Relaxed structures from a DFT study of the etch step (*Ge)2GeF2 + HF(g) + H2O(g) → (*Ge)GeF3 + *GeH + H2O(g) (HF breaking the Ge-Ge back bond, with H2O as the proton's relay; once the site has reacted with 1 HF) on Si0.5Ge0.5(100)-(2×1), with one H on each dimer atom

They can include metastable forms and reference structures, such as a clean host or a free molecule. Learned potentials proposed many of the starting structures, and made any amorphous part.

A slab (F2Ge28H24Si28), relaxed in r2SCAN+rVV10 with the first 32 atoms held:
82
Lattice="11.0667 0 0 0 11.0667 0 0 0 27.5" pbc="T T F"
H 3.598 0.842 6.015
H 9.121 0.841 6.005
H 4.704 1.916 6.021
H 10.257 1.954 6.036
H 0.807 3.582 6.037
H 6.372 3.599 6.017
H 1.93 4.685 6.029
H 7.483 4.721 6.046
H 9.133 6.326 6.044
H 3.584 6.371 6
H 4.724 7.489 6.036
H 10.237 7.505 6.044
H 0.831 9.102 6.049
H 6.342 9.119 6.042
H 1.928 10.234 6.017
H 7.467 10.225 6.018
Ge 2.767 0 6.959
Ge 8.3 0 6.959
Si 0 2.767 6.959
Ge 5.533 2.767 6.959
Ge 2.767 5.533 6.959
Si 8.3 5.533 6.959
Si 0 8.3 6.959
Si 5.533 8.3 6.959
Si 1.383 1.383 8.343
Ge 6.917 1.383 8.343
Si 4.15 4.15 8.343
Ge 9.683 4.15 8.343
Si 1.383 6.917 8.343
Si 6.917 6.917 8.343
Ge 4.15 9.683 8.343
Ge 9.683 9.683 8.343
Si 2.741 2.8 9.671
Si 0.033 5.517 9.704
Ge 5.528 5.538 9.725
Ge 2.752 8.28 9.742
Si 8.265 8.287 9.684
Si 5.544 11.065 9.714
Ge 11.065 0.045 9.762
Ge 8.336 2.737 9.787
Ge 4.137 1.407 11.023
Ge 9.644 6.884 11.025
Si 1.37 4.123 11.093
Si 6.937 4.163 11.056
Si 1.396 9.703 11.058
Ge 6.909 9.664 11.122
Si 9.715 1.398 11.234
Ge 4.156 6.923 11.227
Ge 5.563 2.822 12.42
Si 8.234 5.521 12.411
Ge 11.05 8.324 12.367
Si 2.769 11.064 12.361
Si 0.075 2.763 12.551
Ge 2.702 5.473 12.586
Si 5.551 8.34 12.606
Ge 8.343 11.013 12.604
Si 1.458 1.28 13.834
Ge 9.716 4.268 13.827
Si 4.08 9.771 13.827
Ge 6.793 1.341 13.907
Si 6.956 6.885 13.852
Ge 1.289 6.98 13.915
Si 9.791 9.607 13.923
Ge 4.19 4.105 13.959
Si 4.959 0.442 15.136
Ge 8.398 2.69 15.125
Ge 8.79 7.794 15.13
Ge 2.268 8.867 15.102
Si 0.52 10.582 15.09
Ge 3.246 2.189 15.158
Si 5.475 5.675 15.226
Si 10.533 6.077 15.158
F 9.583 1.531 15.721
H 4.507 6.667 15.78
H 6.171 5.021 16.361
H 5.337 0.029 16.517
H 10.873 5.657 16.546
H 2.68 8.516 16.539
H 0.252 10.918 16.511
H 2.822 2.523 16.594
H 8.376 8.164 16.561
F 7.851 3.33 16.651

A slab (F3Ge28H27OSi28), relaxed in r2SCAN+rVV10 with the first 32 atoms held:
87
Lattice="11.0667 0 0 0 11.0667 0 0 0 27.5" pbc="T T F"
H 3.598 0.842 6.015
H 9.121 0.841 6.005
H 4.704 1.916 6.021
H 10.257 1.954 6.036
H 0.807 3.582 6.037
H 6.372 3.599 6.017
H 1.93 4.685 6.029
H 7.483 4.721 6.046
H 9.133 6.326 6.044
H 3.584 6.371 6
H 4.724 7.489 6.036
H 10.237 7.505 6.044
H 0.831 9.102 6.049
H 6.342 9.119 6.042
H 1.928 10.234 6.017
H 7.467 10.225 6.018
Ge 2.767 0 6.959
Ge 8.3 0 6.959
Si 0 2.767 6.959
Ge 5.533 2.767 6.959
Ge 2.767 5.533 6.959
Si 8.3 5.533 6.959
Si 0 8.3 6.959
Si 5.533 8.3 6.959
Si 1.383 1.383 8.343
Ge 6.917 1.383 8.343
Si 4.15 4.15 8.343
Ge 9.683 4.15 8.343
Si 1.383 6.917 8.343
Si 6.917 6.917 8.343
Ge 4.15 9.683 8.343
Ge 9.683 9.683 8.343
Si 2.739 2.801 9.674
Si 0.036 5.515 9.707
Ge 5.525 5.537 9.723
Ge 2.751 8.277 9.741
Si 8.267 8.287 9.683
Si 5.544 11.065 9.712
Ge 0.001 0.046 9.762
Ge 8.337 2.74 9.786
Ge 4.136 1.405 11.022
Ge 9.646 6.885 11.023
Si 1.373 4.124 11.105
Si 6.934 4.162 11.053
Si 1.396 9.701 11.058
Ge 6.91 9.667 11.119
Si 9.729 1.413 11.232
Ge 4.14 6.907 11.227
Ge 5.552 2.829 12.417
Si 8.227 5.526 12.402
Ge 11.054 8.32 12.368
Si 2.77 11.06 12.36
Si 0.086 2.768 12.573
Ge 2.694 5.462 12.619
Si 5.538 8.329 12.58
Ge 8.359 11.027 12.586
Ge 9.715 4.298 13.831
Si 6.939 6.893 13.829
Si 4.084 9.751 13.807
Si 1.484 1.28 13.851
Ge 6.785 1.33 13.882
Ge 1.27 6.973 13.939
Si 9.792 9.62 13.904
Ge 4.185 4.084 13.987
Si 4.987 0.396 15.12
Ge 8.384 2.698 15.09
Ge 8.753 7.832 15.096
Ge 2.281 8.855 15.101
Si 0.536 10.567 15.076
Ge 3.291 2.142 15.185
Si 5.529 5.627 15.224
Si 10.484 6.123 15.176
F 9.57 1.462 15.629
F 1.312 4.138 15.732
H 4.614 6.573 15.925
H 6.325 4.91 16.255
H 0.769 3.692 16.426
H 8.322 8.216 16.52
H 2.701 8.523 16.54
H 0.263 10.903 16.501
H 5.4 11.029 16.485
H 10.702 5.809 16.613
H 2.947 2.383 16.656
F 8.055 3.268 16.723
H 10.584 2.218 16.903
O 10.979 2.966 17.386
H 10.213 3.486 17.659

A slab (F3Ge28H27OSi28), relaxed in r2SCAN+rVV10 with the first 32 atoms held:
87
Lattice="11.0667 0 0 0 11.0667 0 0 0 27.5" pbc="T T F"
H 3.598 0.842 6.015
H 9.121 0.841 6.005
H 4.704 1.916 6.021
H 10.257 1.954 6.036
H 0.807 3.582 6.037
H 6.372 3.599 6.017
H 1.93 4.685 6.029
H 7.483 4.721 6.046
H 9.133 6.326 6.044
H 3.584 6.371 6
H 4.724 7.489 6.036
H 10.237 7.505 6.044
H 0.831 9.102 6.049
H 6.342 9.119 6.042
H 1.928 10.234 6.017
H 7.467 10.225 6.018
Ge 2.767 0 6.959
Ge 8.3 0 6.959
Si 0 2.767 6.959
Ge 5.533 2.767 6.959
Ge 2.767 5.533 6.959
Si 8.3 5.533 6.959
Si 0 8.3 6.959
Si 5.533 8.3 6.959
Si 1.383 1.383 8.343
Ge 6.917 1.383 8.343
Si 4.15 4.15 8.343
Ge 9.683 4.15 8.343
Si 1.383 6.917 8.343
Si 6.917 6.917 8.343
Ge 4.15 9.683 8.343
Ge 9.683 9.683 8.343
Si 2.738 2.801 9.672
Si 0.035 5.516 9.707
Ge 5.527 5.538 9.723
Ge 2.751 8.28 9.742
Si 8.268 8.284 9.683
Si 5.543 11.065 9.712
Ge 0.001 0.046 9.762
Ge 8.338 2.738 9.787
Ge 4.129 1.403 11.02
Ge 9.645 6.881 11.027
Si 1.369 4.122 11.102
Si 6.938 4.164 11.052
Si 1.397 9.704 11.061
Ge 6.91 9.664 11.116
Si 9.729 1.409 11.234
Ge 4.149 6.915 11.226
Si 2.762 0.001 12.369
Ge 5.55 2.828 12.404
Si 8.235 5.515 12.413
Ge 11.051 8.323 12.369
Si 0.085 2.766 12.576
Ge 2.699 5.468 12.601
Si 5.543 8.336 12.591
Ge 8.357 11.017 12.584
Ge 9.72 4.279 13.85
Si 6.951 6.893 13.834
Si 4.079 9.76 13.814
Si 1.475 1.29 13.865
Ge 6.779 1.328 13.864
Ge 1.283 6.978 13.927
Si 9.797 9.622 13.915
Ge 4.19 4.092 13.97
Si 4.981 0.417 15.117
Ge 8.391 2.654 15.085
Ge 8.773 7.821 15.108
Ge 2.271 8.866 15.103
Si 0.525 10.586 15.097
Ge 3.283 2.163 15.181
Si 5.519 5.641 15.216
Si 10.508 6.108 15.17
F 9.516 1.435 15.683
H 4.589 6.595 15.888
F 0.611 3.346 16.064
H 6.286 4.936 16.275
H 8.346 8.194 16.536
H 2.691 8.515 16.539
H 0.25 10.909 16.521
H 5.395 11.061 16.486
H 2.957 2.46 16.644
H 10.807 5.774 16.588
F 7.927 3.216 16.711
H 0.09 3.241 16.883
H 9.364 3.086 17.769
O 10.273 3.159 18.111
H 10.294 3.985 18.603

A slab (F3Ge28H27OSi28), relaxed in r2SCAN+rVV10 with the first 32 atoms held:
87
Lattice="11.0667 0 0 0 11.0667 0 0 0 27.5" pbc="T T F"
H 3.598 0.842 6.015
H 9.121 0.841 6.005
H 4.704 1.916 6.021
H 10.257 1.954 6.036
H 0.807 3.582 6.037
H 6.372 3.599 6.017
H 1.93 4.685 6.029
H 7.483 4.721 6.046
H 9.133 6.326 6.044
H 3.584 6.371 6
H 4.724 7.489 6.036
H 10.237 7.505 6.044
H 0.831 9.102 6.049
H 6.342 9.119 6.042
H 1.928 10.234 6.017
H 7.467 10.225 6.018
Ge 2.767 0 6.959
Ge 8.3 0 6.959
Si 0 2.767 6.959
Ge 5.533 2.767 6.959
Ge 2.767 5.533 6.959
Si 8.3 5.533 6.959
Si 0 8.3 6.959
Si 5.533 8.3 6.959
Si 1.383 1.383 8.343
Ge 6.917 1.383 8.343
Si 4.15 4.15 8.343
Ge 9.683 4.15 8.343
Si 1.383 6.917 8.343
Si 6.917 6.917 8.343
Ge 4.15 9.683 8.343
Ge 9.683 9.683 8.343
Si 2.741 2.799 9.671
Si 0.035 5.514 9.703
Ge 5.528 5.539 9.725
Ge 2.752 8.281 9.742
Si 8.265 8.288 9.684
Si 5.543 11.064 9.714
Ge 11.066 0.045 9.763
Ge 8.337 2.737 9.787
Ge 4.134 1.403 11.023
Ge 9.647 6.883 11.018
Si 1.37 4.121 11.095
Si 6.938 4.162 11.054
Si 1.398 9.705 11.061
Ge 6.908 9.666 11.125
Si 9.715 1.398 11.236
Ge 4.156 6.925 11.228
Si 2.768 0 12.37
Ge 5.558 2.823 12.412
Si 8.234 5.526 12.403
Ge 11.051 8.319 12.362
Si 0.079 2.755 12.556
Ge 2.703 5.473 12.583
Si 5.549 8.343 12.61
Ge 8.345 11.015 12.609
Ge 9.721 4.279 13.818
Si 6.957 6.886 13.849
Si 4.081 9.775 13.835
Si 1.463 1.28 13.853
Ge 6.772 1.336 13.907
Ge 1.293 6.979 13.913
Si 9.797 9.603 13.917
Ge 4.184 4.098 13.951
Ge 8.382 2.706 15.101
Ge 8.79 7.796 15.128
Ge 2.276 8.857 15.109
Si 0.527 10.565 15.09
Si 4.943 0.449 15.155
Ge 3.24 2.204 15.181
Si 5.518 5.626 15.218
Si 10.535 6.081 15.158
F 9.583 1.5 15.651
H 4.596 6.581 15.898
H 6.284 4.899 16.263
H 5.343 0.031 16.527
H 10.873 5.651 16.544
H 2.684 8.5 16.544
H 0.235 10.867 16.511
H 2.828 2.566 16.606
H 8.376 8.168 16.558
F 7.988 3.255 16.717
H 9.892 1.528 17.433
F 1.649 1.226 18.288
H 0.702 1.363 18.36
O 10.2 1.531 18.353
H 9.815 2.319 18.745

A slab (F3Ge28H27OSi28), relaxed in r2SCAN+rVV10 with the first 32 atoms held:
87
Lattice="11.0667 0 0 0 11.0667 0 0 0 27.5" pbc="T T F"
H 3.598 0.842 6.015
H 9.121 0.841 6.005
H 4.704 1.916 6.021
H 10.257 1.954 6.036
H 0.807 3.582 6.037
H 6.372 3.599 6.017
H 1.93 4.685 6.029
H 7.483 4.721 6.046
H 9.133 6.326 6.044
H 3.584 6.371 6
H 4.724 7.489 6.036
H 10.237 7.505 6.044
H 0.831 9.102 6.049
H 6.342 9.119 6.042
H 1.928 10.234 6.017
H 7.467 10.225 6.018
Ge 2.767 0 6.959
Ge 8.3 0 6.959
Si 0 2.767 6.959
Ge 5.533 2.767 6.959
Ge 2.767 5.533 6.959
Si 8.3 5.533 6.959
Si 0 8.3 6.959
Si 5.533 8.3 6.959
Si 1.383 1.383 8.343
Ge 6.917 1.383 8.343
Si 4.15 4.15 8.343
Ge 9.683 4.15 8.343
Si 1.383 6.917 8.343
Si 6.917 6.917 8.343
Ge 4.15 9.683 8.343
Ge 9.683 9.683 8.343
Si 2.744 2.797 9.671
Si 0.034 5.518 9.703
Ge 5.529 5.538 9.724
Ge 2.751 8.281 9.742
Si 8.264 8.29 9.683
Si 5.545 11.063 9.715
Ge 11.064 0.044 9.762
Ge 8.335 2.735 9.787
Ge 4.143 1.406 11.026
Ge 9.65 6.894 11.019
Si 1.371 4.121 11.089
Si 6.936 4.161 11.053
Si 1.395 9.703 11.061
Ge 6.91 9.666 11.129
Si 9.707 1.388 11.235
Ge 4.16 6.927 11.225
Ge 5.575 2.814 12.425
Si 8.231 5.535 12.391
Ge 11.043 8.335 12.375
Si 2.77 11.064 12.361
Si 0.072 2.754 12.539
Ge 2.704 5.477 12.574
Si 5.55 8.342 12.614
Ge 8.343 11.005 12.624
Si 1.447 1.273 13.829
Ge 9.723 4.29 13.79
Si 4.08 9.777 13.834
Ge 6.787 1.33 13.934
Ge 4.184 4.104 13.94
Si 6.963 6.884 13.852
Ge 1.297 6.982 13.903
Si 9.781 9.596 13.954
Ge 3.227 2.199 15.141
Ge 8.437 2.694 15.085
Si 10.549 6.067 15.141
Ge 8.801 7.766 15.148
Ge 2.27 8.863 15.103
Si 0.519 10.576 15.099
Si 4.935 0.455 15.153
Si 5.529 5.612 15.214
F 9.721 1.609 15.623
H 4.622 6.556 15.93
H 6.304 4.865 16.241
F 7.885 10.591 16.292
H 10.899 5.621 16.519
H 2.688 8.502 16.538
H 0.264 10.919 16.522
H 5.258 0.061 16.55
H 2.801 2.547 16.576
H 8.4 8.06 16.593
F 8.011 3.208 16.737
H 8.147 0.048 17.069
H 8.43 1.852 17.865
O 8.466 0.959 18.251
H 7.777 0.938 18.92

A slab (F3Ge28H25Si28), relaxed in r2SCAN+rVV10 with the first 32 atoms held:
84
Lattice="11.0667 0 0 0 11.0667 0 0 0 27.5" pbc="T T F"
H 3.598 0.842 6.015
H 9.121 0.841 6.005
H 4.704 1.916 6.021
H 10.257 1.954 6.036
H 0.807 3.582 6.037
H 6.372 3.599 6.017
H 1.93 4.685 6.029
H 7.483 4.721 6.046
H 9.133 6.326 6.044
H 3.584 6.371 6
H 4.724 7.489 6.036
H 10.237 7.505 6.044
H 0.831 9.102 6.049
H 6.342 9.119 6.042
H 1.928 10.234 6.017
H 7.467 10.225 6.018
Ge 2.767 0 6.959
Ge 8.3 0 6.959
Si 0 2.767 6.959
Ge 5.533 2.767 6.959
Ge 2.767 5.533 6.959
Si 8.3 5.533 6.959
Si 0 8.3 6.959
Si 5.533 8.3 6.959
Si 1.383 1.383 8.343
Ge 6.917 1.383 8.343
Si 4.15 4.15 8.343
Ge 9.683 4.15 8.343
Si 1.383 6.917 8.343
Si 6.917 6.917 8.343
Ge 4.15 9.683 8.343
Ge 9.683 9.683 8.343
Si 2.734 2.802 9.654
Si 0.032 5.516 9.708
Ge 5.532 5.543 9.721
Ge 2.753 8.28 9.741
Si 8.266 8.28 9.706
Si 5.548 11.057 9.714
Ge 11.064 0.05 9.758
Ge 8.336 2.74 9.788
Ge 4.104 1.388 10.987
Si 1.386 9.7 11.049
Si 1.391 4.137 11.086
Si 6.914 4.146 11.053
Ge 9.634 6.848 11.06
Ge 6.927 9.686 11.149
Si 9.723 1.408 11.233
Ge 4.169 6.931 11.224
Ge 5.499 2.805 12.364
Ge 11.037 8.336 12.362
Si 2.763 11.053 12.354
Si 0.117 2.755 12.533
Si 8.194 5.474 12.456
Ge 2.717 5.49 12.586
Si 5.56 8.341 12.614
Ge 8.354 11.065 12.638
Si 1.477 1.279 13.84
Ge 9.808 4.288 13.819
Si 4.1 9.79 13.822
Ge 6.757 1.398 13.861
Ge 4.187 4.098 13.946
Si 6.951 6.881 13.879
Ge 1.33 7.031 13.892
Si 9.796 9.628 13.928
H 7.417 2.5 14.716
Si 4.976 0.465 15.119
Si 10.59 6.141 15.13
Ge 8.803 7.807 15.124
Ge 2.303 8.892 15.105
Si 0.535 10.583 15.097
Ge 3.25 2.193 15.167
Si 5.58 5.545 15.244
F 9.176 1.153 15.759
Ge 9.417 2.882 15.773
H 4.699 6.434 16.054
H 6.419 4.738 16.169
H 5.373 0.041 16.491
F 10.999 2.882 16.507
H 10.906 5.695 16.514
H 2.707 8.513 16.536
H 0.265 10.938 16.513
H 2.823 2.531 16.597
H 8.404 8.156 16.563
F 8.405 3.397 17.072

A slab (F3Ge28H25Si28), relaxed in r2SCAN+rVV10 with the first 32 atoms held:
84
Lattice="11.0667 0 0 0 11.0667 0 0 0 27.5" pbc="T T F"
H 3.598 0.842 6.015
H 9.121 0.841 6.005
H 4.704 1.916 6.021
H 10.257 1.954 6.036
H 0.807 3.582 6.037
H 6.372 3.599 6.017
H 1.93 4.685 6.029
H 7.483 4.721 6.046
H 9.133 6.326 6.044
H 3.584 6.371 6
H 4.724 7.489 6.036
H 10.237 7.505 6.044
H 0.831 9.102 6.049
H 6.342 9.119 6.042
H 1.928 10.234 6.017
H 7.467 10.225 6.018
Ge 2.767 0 6.959
Ge 8.3 0 6.959
Si 0 2.767 6.959
Ge 5.533 2.767 6.959
Ge 2.767 5.533 6.959
Si 8.3 5.533 6.959
Si 0 8.3 6.959
Si 5.533 8.3 6.959
Si 1.383 1.383 8.343
Ge 6.917 1.383 8.343
Si 4.15 4.15 8.343
Ge 9.683 4.15 8.343
Si 1.383 6.917 8.343
Si 6.917 6.917 8.343
Ge 4.15 9.683 8.343
Ge 9.683 9.683 8.343
Si 2.734 2.802 9.654
Si 0.032 5.516 9.708
Ge 5.532 5.543 9.72
Ge 2.753 8.28 9.741
Si 8.266 8.279 9.706
Si 5.548 11.056 9.714
Ge 11.064 0.05 9.758
Ge 8.336 2.74 9.788
Ge 4.105 1.388 10.987
Si 1.387 9.7 11.049
Si 1.391 4.136 11.086
Si 6.914 4.146 11.053
Ge 9.635 6.848 11.06
Ge 6.928 9.686 11.15
Si 9.723 1.408 11.233
Ge 4.169 6.931 11.223
Ge 5.5 2.806 12.364
Ge 11.037 8.336 12.362
Si 2.763 11.053 12.354
Si 0.117 2.755 12.533
Si 8.193 5.475 12.456
Ge 2.717 5.49 12.585
Si 5.56 8.341 12.614
Ge 8.354 11.065 12.638
Si 1.477 1.279 13.841
Ge 9.807 4.289 13.818
Si 4.1 9.79 13.822
Ge 6.757 1.399 13.861
Ge 4.186 4.098 13.946
Si 6.951 6.881 13.879
Ge 1.33 7.031 13.891
Si 9.796 9.628 13.928
H 7.418 2.498 14.717
Si 4.976 0.465 15.119
Si 10.591 6.14 15.129
Ge 8.804 7.807 15.124
Ge 2.304 8.891 15.105
Si 0.536 10.582 15.097
Ge 3.251 2.193 15.167
Si 5.589 5.536 15.243
F 9.179 1.152 15.759
Ge 9.423 2.881 15.771
H 6.442 4.716 16.145
H 4.721 6.414 16.079
H 5.374 0.041 16.491
F 11.009 2.877 16.495
H 10.907 5.695 16.513
H 2.708 8.512 16.536
H 0.266 10.937 16.513
H 2.825 2.532 16.597
H 8.405 8.155 16.563
F 8.42 3.395 17.078
